Relaxed surfaces of Ta3Pd2 (R-3m)

Miller indices refer to the conventional cell with roughly a = 2.9 Å, c = 35.2 Å. A slab's termination, or an adsorbate's site, needn't be the most stable one. Unless it was free, the lattice is the bulk crystal's, which may come from another functional.

A (0001) slab (2 Pd and 3 Ta atoms), relaxed in r2SCAN+rVV10 with the first atom held:
5
Lattice="2.8595 0 0 -1.4297 2.4764 0 0 0 24.3396" pbc="T T F"
Pd 0 1.651 12.083
Pd 0 0 7.588
Ta 1.43 0.825 9.749
Ta 0 0 14.352
Ta 1.43 0.825 16.873

A (0001) slab (4 Pd and 6 Ta atoms), relaxed in r2SCAN+rVV10 with the first 4 atoms held:
10
Lattice="2.8595 0 0 0 4.9527 0 0 0 26.6143" pbc="T T F"
Pd 0 1.651 12.083
Pd 1.43 4.127 12.083
Ta 0 0 14.358
Ta 1.43 2.476 14.358
Pd 0 4.72 7.738
Ta 1.43 0.845 9.756
Ta 0 3.234 9.782
Ta 0 2.489 16.805
Ta 1.43 4.926 16.8
Pd 0 0.917 18.846

A (01-15) slab (12 Pd and 18 Ta atoms), relaxed in r2SCAN+rVV10 with the first 10 atoms held:
30
Lattice="2.8595 0 0 1.4297 12.4201 0 0 0 26.641" pbc="T T F"
Pd 2.859 9.942 12.144
Ta 1.43 12.361 12.121
Ta 1.43 2.604 12.184
Pd 2.859 5.024 12.161
Ta 1.43 7.483 12.153
Ta 2.859 1.781 14.52
Pd 1.43 4.201 14.497
Ta 2.859 6.66 14.488
Pd 1.43 9.119 14.48
Ta 2.859 11.539 14.457
Ta 2.86 1.462 7.238
Pd 2.859 11.476 7.541
Ta 1.429 3.928 7.606
Pd 2.86 6.537 7.621
Ta 1.43 9.029 7.577
Ta 1.429 0.874 9.589
Ta 2.859 8.296 9.762
Ta 2.859 3.423 9.889
Pd 1.43 5.824 9.89
Pd 1.43 10.805 9.852
Pd 2.859 3.337 16.789
Pd 2.859 8.319 16.751
Ta 1.43 10.719 16.752
Ta 1.43 5.847 16.879
Ta 1.43 0.848 17.052
Pd 1.43 7.606 19.02
Ta 2.86 10.214 19.035
Pd 1.43 2.667 19.1
Ta 2.86 5.113 19.064
Ta 2.859 0.261 19.403

A (01-12) slab (12 Pd and 18 Ta atoms), relaxed in r2SCAN+rVV10 with the first 12 atoms held:
30
Lattice="2.8595 0 0 0 11.8301 0 0 0 29.1128" pbc="T T F"
Pd 1.43 8.73 11.854
Ta 0 6.362 12.354
Ta 1.43 3.74 12.818
Pd 0 1.372 13.318
Ta 1.43 10.793 13.812
Pd 0 8.384 14.306
Ta 1.43 6.017 14.806
Ta 0 3.394 15.27
Pd 1.43 1.027 15.77
Ta 0 10.448 16.264
Pd 1.43 8.039 16.759
Ta 0 5.671 17.259
Ta 1.43 4.025 7.743
Ta 0 6.379 7.662
Pd 0 1.807 8.532
Ta 1.43 11.297 8.988
Pd 0 8.91 9.335
Ta 1.43 6.563 9.95
Ta 0 4.055 10.177
Pd 1.43 1.712 10.937
Ta 0 11.106 11.289
Ta 1.43 3.105 17.673
Pd 0 0.77 18.149
Ta 1.43 10.216 18.704
Pd 0 7.798 19.143
Ta 1.43 5.489 19.803
Ta 0 3.003 20.032
Pd 1.43 0.509 20.515
Ta 0 9.91 20.982
Pd 1.43 7.626 21.534

A (10-11) slab (12 Pd and 18 Ta atoms), relaxed in r2SCAN+rVV10 with the first 12 atoms held:
30
Lattice="2.8595 0 0 -1.4297 11.7433 0 0 0 29.2237" pbc="T T F"
Pd 1.43 9.665 11.893
Pd 1.43 2.601 12.39
Ta 0 7.454 12.876
Ta 0 0.348 13.377
Ta 1.43 4.986 13.877
Pd 0 9.839 14.363
Pd 0 2.775 14.861
Ta 1.43 7.628 15.346
Ta 1.43 0.522 15.847
Ta 0 5.16 16.348
Pd 1.43 10.013 16.833
Pd 1.43 2.949 17.331
Pd 1.43 1.9 7.542
Ta 0 6.65 8.246
Ta 1.43 11.58 8.608
Ta 1.43 4.318 8.754
Pd 0 9.303 9.36
Pd 0 2.276 9.972
Ta 1.43 7.174 10.493
Ta 1.43 0.084 10.908
Ta 0 4.78 11.195
Ta 0 7.834 18.029
Ta 0 0.787 18.315
Ta 1.43 5.44 18.731
Pd 0 10.338 19.252
Pd 0 3.311 19.863
Ta 1.43 8.296 20.47
Ta 1.43 1.034 20.615
Ta 0 5.964 20.977
Pd 1.43 10.714 21.681
